Relaxed structures from a DFT study of Ag on Mo's site at the 1/2⟨111⟩ 71° mixed dislocation in Mo (Im-3m)

They can include metastable forms and reference structures, such as a clean host or a free molecule. Learned potentials proposed many of the starting structures, and made any amorphous part.

The defect in the dipole's cell (AgMo608), relaxed in PBEsol with the first 420 atoms held:
609
Lattice="37.2058 0 -0.4518 1.2365 31.0146 0.4354 0 0 8.1315" pbc="T T T"
Mo 36.503 13.11 -0.17
Mo 28.993 4.07 -0.117
Mo 36.82 4.25 -0.085
Mo 21.181 4.267 -0.144
Mo 25.13 6.333 -0.12
Mo 32.86 6.316 -0.112
Mo 17.371 6.608 -0.111
Mo 28.992 8.49 -0.117
Mo 36.648 8.634 -0.127
Mo 21.357 8.67 -0.1
Mo 32.789 10.741 -0.128
Mo 25.204 10.775 -0.101
Mo 28.992 12.929 -0.115
Mo 21.506 13.174 -0.055
Mo 13.905 9.036 0.001
Mo 17.725 11.089 -0.047
Mo 14.124 13.567 0.037
Mo 17.855 15.637 0.018
Mo 10.41 11.468 0.111
Mo 10.399 15.875 0.106
Mo 6.924 9.01 0.228
Mo 6.688 13.537 0.182
Mo 2.95 15.581 0.2
Mo 3.434 6.584 0.337
Mo 3.089 11.046 0.273
Mo 3.693 2.279 0.429
Mo 7.634 4.643 0.438
Mo 38.205 30.953 0.424
Mo 7.77 0.3 0.521
Mo 15.705 0.194 0.643
Mo 11.747 2.535 0.604
Mo 19.779 2.158 0.719
Mo 15.888 4.507 0.737
Mo 11.963 6.821 0.708
Mo 35.222 15.301 0.719
Mo 35.569 2.031 0.842
Mo 31.592 4.093 0.797
Mo 23.794 4.17 0.767
Mo 27.705 6.286 0.785
Mo 35.445 6.386 0.794
Mo 19.969 6.503 0.786
Mo 31.546 8.502 0.784
Mo 23.896 8.584 0.795
Mo 16.336 8.886 0.841
Mo 27.727 10.72 0.792
Mo 35.31 10.815 0.764
Mo 20.198 10.967 0.831
Mo 31.505 12.939 0.774
Mo 23.987 13.062 0.827
Mo 16.582 13.432 0.902
Mo 20.321 15.509 0.894
Mo 5.072 28.987 0.946
Mo 9.275 9.206 1.041
Mo 12.848 11.391 0.952
Mo 9.16 13.642 1.036
Mo 12.898 15.846 0.98
Mo 16.654 17.957 0.961
Mo 9.136 18.08 1.014
Mo 5.331 20.204 1.024
Mo 12.914 20.298 0.997
Mo 16.745 22.435 0.993
Mo 9.094 22.517 1.004
Mo 5.196 24.632 0.994
Mo 12.935 24.733 1.003
Mo 16.847 26.849 1.021
Mo 9.049 26.926 0.991
Mo 12.955 29.146 1.013
Mo 5.542 11.198 1.137
Mo 5.418 15.718 1.07
Mo 1.664 17.777 1.082
Mo 6.079 6.699 1.244
Mo 1.978 8.735 1.219
Mo 1.771 13.242 1.159
Mo 2.253 4.361 1.279
Mo 2.436 0.066 1.365
Mo 6.379 2.417 1.367
Mo 10.411 0.344 1.469
Mo 10.405 4.759 1.465
Mo 18.37 0.067 1.57
Mo 14.434 2.425 1.569
Mo 37.691 15.438 1.589
Mo 26.396 4.1 1.68
Mo 34.199 4.157 1.712
Mo 18.549 4.379 1.656
Mo 30.28 6.28 1.691
Mo 22.553 6.41 1.687
Mo 14.726 6.717 1.691
Mo 26.442 8.519 1.693
Mo 34.1 8.553 1.686
Mo 18.83 8.77 1.719
Mo 30.258 10.707 1.687
Mo 22.694 10.862 1.719
Mo 26.483 12.975 1.71
Mo 34.012 13.005 1.66
Mo 15.277 11.234 1.798
Mo 19.039 13.299 1.776
Mo 19.135 17.845 1.843
Mo 11.562 9.219 1.891
Mo 11.65 13.653 1.893
Mo 7.902 15.827 1.942
Mo 15.384 15.757 1.855
Mo 11.649 18.09 1.903
Mo 15.437 20.244 1.889
Mo 7.852 20.278 1.916
Mo 3.993 22.384 1.915
Mo 11.648 22.529 1.905
Mo 7.78 24.703 1.9
Mo 15.511 24.686 1.909
Mo 3.821 26.769 1.873
Mo 11.648 26.949 1.905
Mo 7.714 29.086 1.871
Mo 15.577 29.082 1.937
Mo 7.973 11.368 1.982
Mo 4.231 13.387 2.03
Mo 4.138 17.908 1.959
Mo 0.83 6.478 2.149
Mo 4.482 8.855 2.097
Mo 0.609 10.919 2.105
Mo 1.02 2.149 2.216
Mo 4.919 4.491 2.198
Mo 8.834 6.815 2.218
Mo 5.109 0.192 2.293
Mo 9.07 2.532 2.331
Mo 13.05 0.301 2.416
Mo 17.114 2.289 2.507
Mo 13.177 4.653 2.495
Mo 36.503 13.11 2.54
Mo 28.993 4.07 2.593
Mo 36.82 4.25 2.625
Mo 21.181 4.267 2.567
Mo 25.13 6.333 2.59
Mo 32.86 6.316 2.599
Mo 17.371 6.608 2.6
Mo 28.992 8.49 2.594
Mo 36.648 8.634 2.584
Mo 21.357 8.67 2.61
Mo 32.789 10.741 2.583
Mo 25.204 10.775 2.61
Mo 28.992 12.929 2.596
Mo 13.905 9.036 2.712
Mo 17.725 11.089 2.663
Mo 21.506 13.174 2.656
Mo 14.124 13.567 2.748
Mo 17.855 15.637 2.729
Mo 2.414 28.87 2.735
Mo 10.41 11.467 2.822
Mo 10.399 15.875 2.816
Mo 6.629 18.014 2.839
Mo 14.158 18.044 2.789
Mo 2.826 20.1 2.846
Mo 17.947 20.157 2.78
Mo 10.383 20.311 2.812
Mo 6.541 22.465 2.813
Mo 14.199 22.5 2.805
Mo 2.604 24.541 2.802
Mo 10.36 24.739 2.807
Mo 6.441 26.862 2.786
Mo 14.244 26.919 2.819
Mo 10.339 29.147 2.796
Mo 6.924 9.01 2.939
Mo 6.688 13.537 2.893
Mo 2.95 15.581 2.911
Mo 18.212 28.98 2.86
Mo 3.434 6.584 3.047
Mo 3.089 11.046 2.983
Mo 3.693 2.279 3.139
Mo 7.634 4.643 3.148
Mo 38.205 30.953 3.135
Mo 7.77 0.3 3.232
Mo 11.747 2.535 3.315
Mo 15.705 0.194 3.353
Mo 19.779 2.158 3.43
Mo 15.888 4.507 3.448
Mo 11.963 6.821 3.419
Mo 35.222 15.301 3.429
Mo 31.592 4.093 3.508
Mo 23.794 4.17 3.477
Mo 27.705 6.286 3.495
Mo 35.445 6.386 3.505
Mo 19.969 6.503 3.497
Mo 31.546 8.502 3.495
Mo 23.896 8.584 3.505
Mo 27.727 10.72 3.502
Mo 35.31 10.815 3.475
Mo 20.198 10.967 3.542
Mo 31.505 12.939 3.485
Mo 23.987 13.062 3.537
Mo 35.569 2.031 3.553
Mo 16.336 8.886 3.552
Mo 16.582 13.432 3.612
Mo 20.321 15.509 3.605
Mo 12.848 11.391 3.662
Mo 9.16 13.642 3.746
Mo 12.898 15.846 3.691
Mo 16.654 17.957 3.672
Mo 9.136 18.08 3.725
Mo 5.331 20.204 3.735
Mo 12.914 20.298 3.707
Mo 16.745 22.435 3.704
Mo 9.094 22.517 3.714
Mo 5.196 24.632 3.704
Mo 12.935 24.733 3.714
Mo 16.847 26.849 3.732
Mo 9.049 26.926 3.701
Mo 5.072 28.987 3.657
Mo 12.955 29.146 3.724
Mo 9.274 9.205 3.752
Mo 5.542 11.198 3.848
Mo 5.418 15.718 3.78
Mo 1.664 17.777 3.792
Mo 1.978 8.735 3.929
Mo 1.771 13.242 3.869
Mo 2.253 4.361 3.99
Mo 6.079 6.699 3.954
Mo 2.436 0.066 4.075
Mo 6.379 2.417 4.078
Mo 10.411 0.344 4.179
Mo 10.405 4.759 4.176
Mo 18.37 0.067 4.28
Mo 14.434 2.425 4.279
Mo 37.691 15.438 4.299
Mo 26.396 4.1 4.39
Mo 34.199 4.157 4.423
Mo 18.549 4.379 4.367
Mo 30.28 6.28 4.402
Mo 22.553 6.41 4.398
Mo 14.726 6.717 4.402
Mo 26.442 8.519 4.404
Mo 34.1 8.553 4.396
Mo 18.83 8.77 4.429
Mo 30.258 10.707 4.397
Mo 22.694 10.862 4.429
Mo 26.483 12.975 4.42
Mo 34.012 13.005 4.37
Mo 15.277 11.234 4.509
Mo 19.039 13.299 4.487
Mo 11.562 9.219 4.602
Mo 11.65 13.653 4.603
Mo 15.384 15.757 4.565
Mo 19.135 17.845 4.553
Mo 11.649 18.09 4.613
Mo 15.437 20.244 4.6
Mo 7.852 20.278 4.627
Mo 3.993 22.384 4.626
Mo 11.648 22.529 4.616
Mo 7.78 24.703 4.61
Mo 15.511 24.686 4.619
Mo 3.821 26.769 4.584
Mo 11.648 26.949 4.616
Mo 7.714 29.086 4.581
Mo 15.577 29.082 4.647
Mo 7.973 11.368 4.693
Mo 4.231 13.387 4.741
Mo 7.902 15.827 4.653
Mo 4.138 17.908 4.669
Mo 4.482 8.855 4.808
Mo 0.609 10.919 4.816
Mo 1.02 2.149 4.926
Mo 4.919 4.491 4.909
Mo 0.83 6.478 4.86
Mo 8.834 6.815 4.928
Mo 5.109 0.192 5.004
Mo 9.07 2.532 5.041
Mo 13.05 0.301 5.126
Mo 17.114 2.289 5.218
Mo 13.177 4.653 5.205
Mo 28.993 4.07 5.304
Mo 36.82 4.25 5.336
Mo 21.181 4.267 5.277
Mo 25.13 6.333 5.301
Mo 32.86 6.316 5.309
Mo 17.371 6.608 5.31
Mo 28.992 8.49 5.304
Mo 36.648 8.634 5.294
Mo 21.357 8.67 5.321
Mo 32.788 10.741 5.293
Mo 25.204 10.775 5.32
Mo 28.992 12.929 5.307
Mo 36.503 13.11 5.251
Mo 13.905 9.036 5.422
Mo 17.725 11.089 5.374
Mo 21.506 13.174 5.366
Mo 17.855 15.637 5.439
Mo 2.414 28.87 5.445
Mo 10.41 11.467 5.532
Mo 14.124 13.567 5.459
Mo 10.399 15.875 5.527
Mo 14.158 18.044 5.5
Mo 17.947 20.157 5.49
Mo 10.383 20.311 5.522
Mo 6.541 22.465 5.524
Mo 14.199 22.5 5.516
Mo 2.604 24.541 5.512
Mo 10.36 24.739 5.518
Mo 6.441 26.862 5.497
Mo 14.244 26.919 5.529
Mo 10.339 29.147 5.507
Mo 6.924 9.01 5.649
Mo 6.688 13.537 5.603
Mo 2.95 15.581 5.621
Mo 6.629 18.014 5.55
Mo 2.826 20.1 5.556
Mo 18.212 28.98 5.57
Mo 3.089 11.046 5.694
Mo 3.693 2.279 5.85
Mo 3.434 6.584 5.758
Mo 38.205 30.953 5.845
Mo 7.77 0.3 5.942
Mo 7.634 4.642 5.859
Mo 11.747 2.535 6.025
Mo 15.705 0.194 6.064
Mo 19.779 2.158 6.14
Mo 11.963 6.821 6.129
Mo 35.222 15.301 6.14
Mo 31.592 4.093 6.218
Mo 23.794 4.17 6.188
Mo 15.888 4.507 6.158
Mo 27.705 6.286 6.206
Mo 35.445 6.386 6.215
Mo 19.969 6.503 6.207
Mo 31.546 8.502 6.205
Mo 23.896 8.584 6.216
Mo 27.727 10.72 6.213
Mo 35.31 10.815 6.185
Mo 31.505 12.939 6.195
Mo 23.987 13.062 6.248
Mo 35.569 2.031 6.263
Mo 16.336 8.886 6.262
Mo 20.198 10.967 6.252
Mo 16.582 13.432 6.323
Mo 20.321 15.509 6.315
Mo 12.848 11.39 6.373
Mo 12.898 15.846 6.401
Mo 16.654 17.957 6.382
Mo 9.136 18.08 6.435
Mo 5.331 20.204 6.445
Mo 12.914 20.298 6.418
Mo 16.745 22.435 6.415
Mo 9.094 22.517 6.425
Mo 5.196 24.632 6.415
Mo 12.935 24.733 6.424
Mo 16.847 26.849 6.442
Mo 9.049 26.926 6.412
Mo 5.072 28.987 6.367
Mo 12.955 29.146 6.434
Mo 9.274 9.206 6.463
Mo 9.16 13.642 6.457
Mo 5.418 15.718 6.491
Mo 1.664 17.777 6.503
Mo 1.978 8.735 6.64
Mo 5.542 11.198 6.558
Mo 1.771 13.242 6.58
Mo 2.253 4.361 6.7
Mo 6.079 6.699 6.665
Mo 2.436 0.066 6.786
Mo 6.379 2.417 6.789
Mo 10.411 0.344 6.89
Mo 10.405 4.758 6.887
Mo 18.37 0.067 6.991
Mo 14.434 2.425 6.99
Mo 37.691 15.438 7.009
Mo 26.396 4.1 7.101
Mo 34.199 4.157 7.134
Mo 18.549 4.379 7.078
Mo 30.28 6.28 7.113
Mo 22.553 6.41 7.109
Mo 14.726 6.717 7.113
Mo 26.442 8.519 7.115
Mo 34.1 8.553 7.107
Mo 18.83 8.77 7.14
Mo 30.258 10.707 7.108
Mo 22.694 10.862 7.14
Mo 26.483 12.975 7.131
Mo 34.012 13.005 7.081
Mo 15.277 11.234 7.22
Mo 19.039 13.299 7.198
Mo 11.562 9.219 7.313
Mo 11.65 13.653 7.314
Mo 15.384 15.757 7.276
Mo 19.135 17.845 7.264
Mo 11.649 18.09 7.324
Mo 15.437 20.244 7.311
Mo 7.852 20.278 7.338
Mo 3.993 22.384 7.337
Mo 11.648 22.529 7.327
Mo 7.78 24.703 7.321
Mo 15.511 24.686 7.33
Mo 3.821 26.769 7.295
Mo 11.648 26.949 7.327
Mo 7.714 29.086 7.292
Mo 7.973 11.368 7.404
Mo 7.902 15.827 7.364
Mo 4.138 17.908 7.38
Mo 15.577 29.082 7.358
Mo 4.482 8.855 7.519
Mo 0.609 10.919 7.527
Mo 4.231 13.387 7.452
Mo 1.02 2.149 7.637
Mo 4.919 4.491 7.62
Mo 0.83 6.478 7.571
Mo 8.834 6.815 7.639
Mo 5.109 0.192 7.715
Mo 13.05 0.301 7.837
Mo 9.07 2.532 7.752
Mo 17.114 2.289 7.929
Mo 13.177 4.653 7.916
Mo 14.158 18.044 8.211
Mo 17.947 20.157 8.201
Mo 10.383 20.311 8.233
Mo 6.541 22.465 8.235
Mo 14.199 22.5 8.227
Mo 2.604 24.541 8.223
Mo 10.36 24.739 8.229
Mo 6.441 26.862 8.208
Mo 14.244 26.919 8.24
Mo 2.414 28.87 8.156
Mo 10.339 29.147 8.218
Mo 6.629 18.014 8.261
Mo 2.826 20.1 8.267
Mo 18.212 28.98 8.281
Mo 32.739 15.196 -0.155
Mo 25.065 1.933 -0.145
Mo 32.928 1.937 -0.079
Mo 25.256 15.258 -0.07
Mo 21.599 17.716 0.011
Mo 25.35 19.764 -0.015
Mo 21.805 22.248 0.071
Mo 25.917 24.28 0.106
Mo 22.099 26.638 0.137
Mo 26.22 28.579 0.228
Mo 22.275 30.949 0.222
Mo 30.342 26.361 0.298
Mo 30.232 30.674 0.327
Mo 34.274 28.613 0.426
Mo 34.58 24.323 0.543
Mo 35.092 19.826 0.647
Mo 31.48 17.382 0.748
Mo 31.335 21.828 0.724
Mo 27.684 1.873 0.778
Mo 27.743 15.169 0.806
Mo 27.786 19.627 0.826
Mo 24.056 17.579 0.885
Mo 24.292 22.119 0.945
Mo 20.439 20.05 0.957
Mo 1.456 22.282 1.021
Mo 20.674 24.517 1.002
Mo 1.187 26.658 0.961
Ag 28.986 24.196 1.141
Mo 24.764 26.5 1.059
Mo 20.865 28.86 1.072
Mo 28.904 28.474 1.198
Mo 24.94 30.819 1.153
Mo 32.877 30.728 1.271
Mo 33.037 26.395 1.361
Mo 36.953 28.744 1.361
Mo 37.548 19.973 1.514
Mo 33.7 22.016 1.545
Mo 37.213 24.435 1.452
Mo 22.429 2.037 1.641
Mo 33.95 17.489 1.603
Mo 30.301 1.874 1.705
Mo 30.242 15.145 1.68
Mo 26.513 17.444 1.745
Mo 30.218 19.566 1.673
Mo 22.784 15.378 1.768
Mo 22.908 19.923 1.833
Mo 26.715 21.973 1.774
Mo 19.282 22.35 1.889
Mo 23.267 24.406 1.908
Mo 19.462 26.753 1.933
Mo 23.535 28.724 1.997
Mo 27.448 26.379 2.053
Mo 27.596 30.707 2.089
Mo 31.592 28.504 2.185
Mo 35.537 30.832 2.208
Mo 31.877 24.207 2.307
Mo 35.733 26.534 2.302
Mo 36.153 22.166 2.397
Mo 36.408 17.634 2.468
Mo 32.658 19.661 2.508
Mo 25.065 1.935 2.565
Mo 32.928 1.936 2.63
Mo 32.738 15.197 2.555
Mo 25.257 15.259 2.641
Mo 28.991 17.365 2.598
Mo 29.06 21.833 2.605
Mo 21.599 17.717 2.721
Mo 25.357 19.782 2.695
Mo 21.804 22.247 2.78
Mo 25.911 24.294 2.82
Mo 18.089 24.61 2.812
Mo 22.096 26.638 2.848
Mo 26.211 28.589 2.94
Mo 22.274 30.951 2.932
Mo 30.252 26.265 3.045
Mo 30.233 30.676 3.038
Mo 34.271 28.613 3.139
Mo 34.578 24.325 3.253
Mo 35.091 19.827 3.356
Mo 31.347 21.829 3.444
Mo 27.684 1.872 3.489
Mo 27.743 15.17 3.516
Mo 31.48 17.381 3.457
Mo 27.781 19.614 3.533
Mo 24.054 17.579 3.593
Mo 20.439 20.051 3.667
Mo 24.289 22.121 3.658
Mo 1.456 22.282 3.731
Mo 20.67 24.517 3.714
Mo 1.187 26.658 3.671
Mo 24.756 26.501 3.776
Mo 20.866 28.859 3.783
Mo 28.633 24.216 3.895
Mo 28.911 28.477 3.911
Mo 24.939 30.82 3.865
Mo 32.878 30.73 3.983
Mo 33.031 26.391 4.071
Mo 36.955 28.743 4.072
Mo 37.548 19.974 4.224
Mo 37.212 24.434 4.163
Mo 33.95 17.488 4.313
Mo 33.704 22.016 4.259
Mo 30.3 1.877 4.414
Mo 22.432 2.034 4.351
Mo 30.242 15.145 4.39
Mo 30.223 19.555 4.375
Mo 22.785 15.378 4.479
Mo 26.513 17.442 4.453
Mo 22.907 19.923 4.541
Mo 26.712 21.975 4.488
Mo 19.281 22.349 4.599
Mo 23.27 24.407 4.614
Mo 19.461 26.753 4.644
Mo 27.465 26.363 4.749
Mo 23.534 28.727 4.709
Mo 27.592 30.712 4.799
Mo 31.576 28.485 4.885
Mo 35.539 30.832 4.917
Mo 31.86 24.208 5.006
Mo 35.734 26.533 5.011
Mo 36.155 22.164 5.109
Mo 36.408 17.634 5.178
Mo 32.658 19.662 5.221
Mo 25.066 1.935 5.277
Mo 32.926 1.935 5.343
Mo 32.738 15.196 5.266
Mo 28.992 17.361 5.31
Mo 29.052 21.742 5.295
Mo 25.256 15.257 5.352
Mo 21.599 17.716 5.432
Mo 25.352 19.768 5.401
Mo 21.8 22.249 5.491
Mo 25.901 24.292 5.54
Mo 18.088 24.61 5.523
Mo 22.096 26.635 5.56
Mo 22.273 30.949 5.644
Mo 26.224 28.57 5.66
Mo 30.235 30.674 5.749
Mo 30.259 26.252 5.755
Mo 34.274 28.615 5.847
Mo 34.575 24.323 5.967
Mo 35.093 19.825 6.069
Mo 27.685 1.871 6.199
Mo 27.743 15.17 6.226
Mo 31.48 17.38 6.169
Mo 27.779 19.603 6.246
Mo 31.342 21.842 6.161
Mo 24.055 17.577 6.304
Mo 20.439 20.051 6.378
Mo 24.286 22.118 6.363
Mo 1.457 22.282 6.442
Mo 28.686 24.115 6.44
Mo 20.669 24.515 6.425
Mo 1.187 26.658 6.382
Mo 24.763 26.502 6.487
Mo 20.865 28.859 6.493
Mo 28.896 28.482 6.613
Mo 24.941 30.818 6.574
Mo 32.879 30.73 6.688
Mo 33.043 26.389 6.774
Mo 36.954 28.744 6.782
Mo 37.548 19.974 6.935
Mo 37.213 24.435 6.872
Mo 33.95 17.488 7.024
Mo 33.705 22.017 6.967
Mo 30.301 1.877 7.126
Mo 22.43 2.036 7.062
Mo 30.243 15.145 7.102
Mo 30.224 19.55 7.093
Mo 22.784 15.378 7.19
Mo 26.514 17.441 7.167
Mo 26.695 21.944 7.183
Mo 22.906 19.92 7.253
Mo 19.282 22.35 7.311
Mo 23.278 24.409 7.331
Mo 19.461 26.753 7.355
Mo 23.536 28.724 7.419
Mo 27.521 26.31 7.476
Mo 27.594 30.709 7.511
Mo 31.594 28.506 7.594
Mo 35.539 30.833 7.629
Mo 31.857 24.222 7.713
Mo 35.736 26.534 7.723
Mo 36.156 22.164 7.819
Mo 36.408 17.634 7.889
Mo 32.656 19.665 7.93
Mo 28.99 17.363 8.024
Mo 29.01 21.776 8.005
Mo 18.088 24.61 8.234
